Relaxed surfaces of AlBiO3 (R-3)

Miller indices refer to the conventional cell with roughly a = 5.0 Å, c = 20.2 Å. A slab's termination, or an adsorbate's site, needn't be the most stable one. Unless it was free, the lattice is the bulk crystal's, which may come from another functional.

A (0001) slab with H2O added as an adsorbate (12 Al, 12 Bi, 2 H and 37 O atoms), relaxed in r2SCAN with the first 27 atoms held:
63
Lattice="0 8.6206 0 -7.4656 4.3103 0 0 0 25.5615" pbc="T T F"
Bi -2.496 4.308 5.979
Bi -4.984 8.618 5.979
Bi -0.007 8.618 5.979
O -0.913 1.567 6.986
O -3.401 2.739 6.986
O -5.661 4.308 6.986
O -0.684 4.308 6.986
O -3.402 5.877 6.986
O -5.89 7.049 6.986
O -0.913 7.049 6.986
O -3.173 8.618 6.986
O -5.89 10.187 6.986
Al -0.008 2.871 8.025
Al -4.984 5.745 8.026
Al -0.007 5.744 8.026
Al -2.496 7.181 8.025
Al -2.496 10.055 8.026
Al -4.985 11.492 8.025
O -1.588 2.735 9.065
O -4.312 4.307 9.065
O -6.566 5.88 9.066
O -1.588 5.88 9.066
O -4.076 7.045 9.065
O -6.8 8.618 9.065
O -1.823 8.618 9.065
O -4.077 10.191 9.066
O -6.565 11.356 9.065
Bi -2.496 4.307 10.07
Bi -4.986 8.617 10.071
Bi -0.008 8.617 10.07
Bi -4.987 2.909 12.878
Bi -0.043 2.859 12.885
Bi -2.517 7.176 12.889
O -0.94 1.296 13.924
O -3.178 2.865 13.898
O -0.946 4.449 13.864
O -5.927 4.451 13.905
O -3.43 5.608 13.896
O -5.676 7.18 13.858
O -0.701 7.187 13.895
O -3.418 8.75 13.895
O -5.9 9.95 13.854
Al -2.51 4.3 14.929
Al -5.026 5.752 14.931
Al -0.02 5.756 14.908
Al -5.007 8.63 14.899
Al -0.028 8.619 14.946
Al -2.515 10.054 14.949
O -4.362 7.19 15.949
O -6.576 8.777 15.907
O -1.834 2.872 15.991
O -4.098 4.449 15.976
O -6.603 5.635 15.996
O -1.596 5.598 15.954
O -1.626 8.71 16.015
O -4.092 9.925 15.962
O -6.815 11.505 15.981
Bi -0.008 2.944 17.003
Bi -2.584 7.09 16.99
Bi -4.993 11.484 16.977
H -1.049 9.09 17.516
O -0.874 0.613 18.491
H -0.021 0.194 18.64

A (0001) slab with H2O added as an adsorbate (12 Al, 12 Bi, 2 H and 37 O atoms), relaxed in r2SCAN with the first 27 atoms held:
63
Lattice="0 8.6206 0 -7.4656 4.3103 0 0 0 25.5615" pbc="T T F"
Bi -2.496 4.308 5.979
Bi -4.984 8.618 5.979
Bi -0.007 8.618 5.979
O -0.913 1.567 6.986
O -3.401 2.739 6.986
O -5.661 4.308 6.986
O -0.684 4.308 6.986
O -3.402 5.877 6.986
O -5.89 7.049 6.986
O -0.913 7.049 6.986
O -3.173 8.618 6.986
O -5.89 10.187 6.986
Al -0.008 2.871 8.025
Al -4.984 5.745 8.026
Al -0.007 5.744 8.026
Al -2.496 7.181 8.025
Al -2.496 10.055 8.026
Al -4.985 11.492 8.025
O -1.588 2.735 9.065
O -4.312 4.307 9.065
O -6.566 5.88 9.066
O -1.588 5.88 9.066
O -4.076 7.045 9.065
O -6.8 8.618 9.065
O -1.823 8.618 9.065
O -4.077 10.191 9.066
O -6.565 11.356 9.065
Bi -2.496 4.307 10.07
Bi -4.984 8.618 10.071
Bi -0.007 8.618 10.07
Bi -4.988 2.899 12.999
Bi -0.011 2.881 13.001
Bi -2.477 7.154 12.99
O -0.902 1.305 14.014
O -3.163 2.875 13.985
O -5.896 4.459 14.034
O -0.916 4.457 14.005
O -3.408 5.608 14.015
O -5.666 7.177 14.013
O -0.67 7.188 14.013
O -3.388 8.738 13.963
O -5.886 9.925 13.974
Al -2.503 4.309 15.044
Al -4.97 8.619 15.014
Al -2.491 10.047 15.023
Al -7.458 10.072 15.041
Al -4.989 5.748 15.065
Al -0.005 8.621 15.058
O -4.058 9.898 16.031
O -1.835 2.875 16.071
O -4.087 4.437 16.1
O -6.59 5.643 16.139
O -1.579 5.606 16.093
O -4.305 7.183 16.073
O -1.587 8.742 16.084
O -6.549 8.778 16.058
O -6.769 11.501 16.101
Bi -0.048 2.976 17.107
Bi -2.506 7.175 17.089
Bi -4.934 11.443 17.114
H -6.597 4.933 17.644
O -6.592 4.7 18.615
H -7.377 12.776 18.723

A (0001) slab (12 Al, 12 Bi and 36 O atoms), relaxed in r2SCAN with the first 27 atoms held:
60
Lattice="0 8.6206 0 -7.4656 4.3103 0 0 0 25.5615" pbc="T T F"
Bi -2.496 4.308 5.979
Bi -4.984 8.618 5.979
Bi -0.007 8.618 5.979
O -0.913 1.567 6.986
O -3.401 2.739 6.986
O -5.661 4.308 6.986
O -0.684 4.308 6.986
O -3.402 5.877 6.986
O -5.89 7.049 6.986
O -0.913 7.049 6.986
O -3.173 8.618 6.986
O -5.89 10.187 6.986
Al -0.008 2.871 8.025
Al -4.984 5.745 8.026
Al -0.007 5.744 8.026
Al -2.496 7.181 8.025
Al -2.496 10.055 8.026
Al -4.985 11.492 8.025
O -1.588 2.735 9.065
O -4.312 4.307 9.065
O -6.566 5.88 9.066
O -1.588 5.88 9.066
O -4.076 7.045 9.065
O -6.8 8.618 9.065
O -1.823 8.618 9.065
O -4.077 10.191 9.066
O -6.565 11.356 9.065
Bi -2.496 4.308 10.07
Bi -4.984 8.618 10.07
Bi -0.007 8.618 10.07
Bi -4.978 2.884 12.989
Bi -0.001 2.885 12.989
Bi -2.49 7.195 12.989
O -0.909 1.312 13.994
O -3.163 2.885 13.994
O -5.886 4.457 13.994
O -0.909 4.457 13.994
O -3.397 5.623 13.994
O -5.651 7.195 13.994
O -0.674 7.195 13.994
O -3.398 8.767 13.994
O -5.886 9.933 13.994
Al -0.001 0.011 15.033
Al -2.49 1.448 15.034
Al -2.49 4.322 15.034
Al -4.978 5.758 15.033
Al -0.001 5.758 15.033
Al -4.978 8.632 15.035
O -1.813 2.885 16.073
O -4.073 4.454 16.073
O -6.561 5.626 16.074
O -1.584 5.626 16.074
O -4.302 7.195 16.074
O -6.561 8.764 16.074
O -1.584 8.764 16.074
O -4.072 9.936 16.074
O -6.79 11.505 16.073
Bi -4.979 2.885 17.08
Bi -0.001 2.884 17.08
Bi -2.49 7.195 17.08
